Relaxed structures from a DFT study of a vacancy of O next to a vacancy of Zr in HfZrO4 (Pc); polar orthorhombic phase, Hf and Zr in alternate (001) planes, on the O site with 1 Hf and 2 Zr at a mean 2.11 Å

They can include metastable forms, forms that only their symmetry keeps from distorting, and reference structures, such as a clean host or a free molecule. Many lattices were held, and may come from another functional. Learned potentials proposed many of the starting structures, and made any amorphous part.

A supercell with the defect (24 Hf, 95 O and 23 Zr atoms, charge -1, net moment 1 μB), relaxed in HSE06:
142
Lattice="-5.2731 -10.1022 5.0861 -5.25 5.0511 -10.1482 5.2808 -5.0511 -10.1641" pbc="T T T"
Zr -0.121 -1.151 -17.741
O -1.382 -4.841 -16.49
O -1.317 0.26 -16.461
O -0.69 -2.176 -15.969
Hf -2.453 -6.198 -15.247
Hf 0.191 -3.889 -15.234
Hf -2.426 -1.192 -15.213
O -3.699 -5.093 -14.083
O -1.122 -4.935 -13.978
O -3.788 -0.174 -13.957
O -3.821 -9.913 -13.916
O -1.169 0.151 -13.917
O -2.035 -7.243 -13.445
O 0.716 -2.876 -13.444
O -4.567 -2.846 -13.424
O -1.904 -2.21 -13.445
Zr -0.13 -6.238 -12.695
Zr -2.817 -3.922 -12.671
Zr 2.469 -3.851 -12.693
Zr -2.774 1.149 -12.661
Zr -0.147 -1.222 -12.63
Zr -2.598 -8.925 -12.543
O -3.954 -10.33 -11.39
O -1.338 -9.966 -11.38
O 1.243 -5.267 -11.423
O -1.334 -4.865 -11.424
O 3.864 -4.882 -11.439
O -4.044 -0.135 -11.404
O -1.416 0.166 -11.387
O -3.897 -5.178 -11.347
O -0.813 -7.336 -10.97
O -3.454 -7.899 -10.914
O 1.889 -2.85 -10.919
O -3.391 -2.783 -10.9
O -3.339 2.231 -10.881
O -5.977 -2.181 -10.843
O -0.73 -2.201 -10.841
O -5.936 -7.149 -10.156
Hf -2.481 -6.182 -10.194
Hf -5.087 -3.951 -10.21
Hf -2.424 -11.327 -10.136
Hf 0.21 -8.926 -10.145
Hf 2.816 -6.241 -10.144
Hf 0.208 -3.884 -10.148
Hf -2.467 -1.186 -10.126
Hf -5.078 1.201 -10.143
Hf -5.006 -9.019 -10.034
O -3.796 -10.305 -8.868
O -1.175 -9.937 -8.903
O -3.856 -5.264 -8.859
O 1.454 -5.222 -8.904
O -1.218 -4.882 -8.904
O 4.134 -4.893 -8.921
O -3.83 -0.14 -8.88
O -6.435 0.205 -8.875
O -1.207 0.211 -8.875
O -6.482 -4.805 -8.809
O -1.909 -12.311 -8.376
O 0.717 -7.892 -8.392
O -1.928 -7.246 -8.368
O 3.36 -7.216 -8.355
O -4.552 -2.869 -8.36
O -4.509 2.29 -8.4
O -7.195 -7.227 -8.337
O 0.675 -2.895 -8.335
O -1.942 -2.166 -8.33
O -7.217 -2.134 -8.307
O -4.534 -8.011 -8.195
Zr -0.137 -11.276 -7.62
Zr -2.741 -8.921 -7.552
Zr 2.477 -8.901 -7.604
Zr -5.411 -6.25 -7.636
Zr -0.164 -6.237 -7.591
Zr -2.805 -3.875 -7.61
Zr -8.028 -3.835 -7.573
Zr 2.505 -3.815 -7.625
Zr -5.411 -1.202 -7.616
Zr -0.152 -1.181 -7.619
Zr -2.77 1.184 -7.606
O 1.234 -10.286 -6.379
O -1.372 -9.981 -6.365
O -4.042 -10.281 -6.313
O -9.318 -5.268 -6.316
O -4.051 -5.242 -6.333
O 1.236 -5.227 -6.326
O -6.689 -4.88 -6.287
O -1.405 -4.867 -6.337
O -4.045 -0.184 -6.34
O -1.419 0.177 -6.336
O -0.719 -12.336 -5.836
O 1.91 -7.869 -5.844
O -0.724 -7.268 -5.809
O -6.01 -7.245 -5.763
O -3.352 -2.857 -5.796
O 1.956 -2.801 -5.834
O -5.996 -2.218 -5.813
O -0.706 -2.193 -5.777
O -3.352 2.17 -5.791
O -3.333 -7.914 -5.742
O -8.676 -2.846 -5.745
Hf 0.113 -14.05 -5.221
Hf -5.069 -8.94 -5.067
Hf -5.08 -3.883 -5.076
Hf 0.214 -3.873 -5.089
Hf -2.444 -1.176 -5.079
Hf -2.38 -11.284 -4.976
Hf 0.168 -8.984 -5.006
Hf -7.696 -6.215 -5.024
Hf -2.421 -6.239 -5.049
O -1.389 -9.732 -3.915
O -3.888 -10.351 -3.782
O -3.808 -5.22 -3.816
O -6.406 -4.89 -3.77
O -1.163 -4.855 -3.819
O -3.81 -0.175 -3.818
O -1.187 0.16 -3.817
O -1.899 -12.414 -3.377
O -4.558 -7.944 -3.275
O -4.58 -2.872 -3.282
O 0.727 -2.869 -3.292
O -1.936 -2.185 -3.276
O -7.217 -7.18 -3.227
O -1.959 -7.154 -3.203
Zr -0.163 -1.219 -2.568
Zr -2.728 -8.969 -2.543
Zr -5.358 -6.279 -2.525
Zr -0.158 -6.25 -2.509
Zr -2.777 -3.88 -2.541
O -4.034 -5.221 -1.262
O -1.416 -4.842 -1.252
O -4.071 -10.254 -1.248
O -1.47 -9.855 -1.16
O -3.389 -7.867 -0.685
O -5.997 -7.272 -0.726
O -3.376 -2.84 -0.731
O -0.74 -2.196 -0.745
Hf -2.5 -11.171 0.004
Hf -5.082 -8.914 0.023
Hf -2.444 -6.229 0
O -3.838 -10.267 1.295
O -3.83 -5.215 1.252
O -4.572 -7.942 1.842
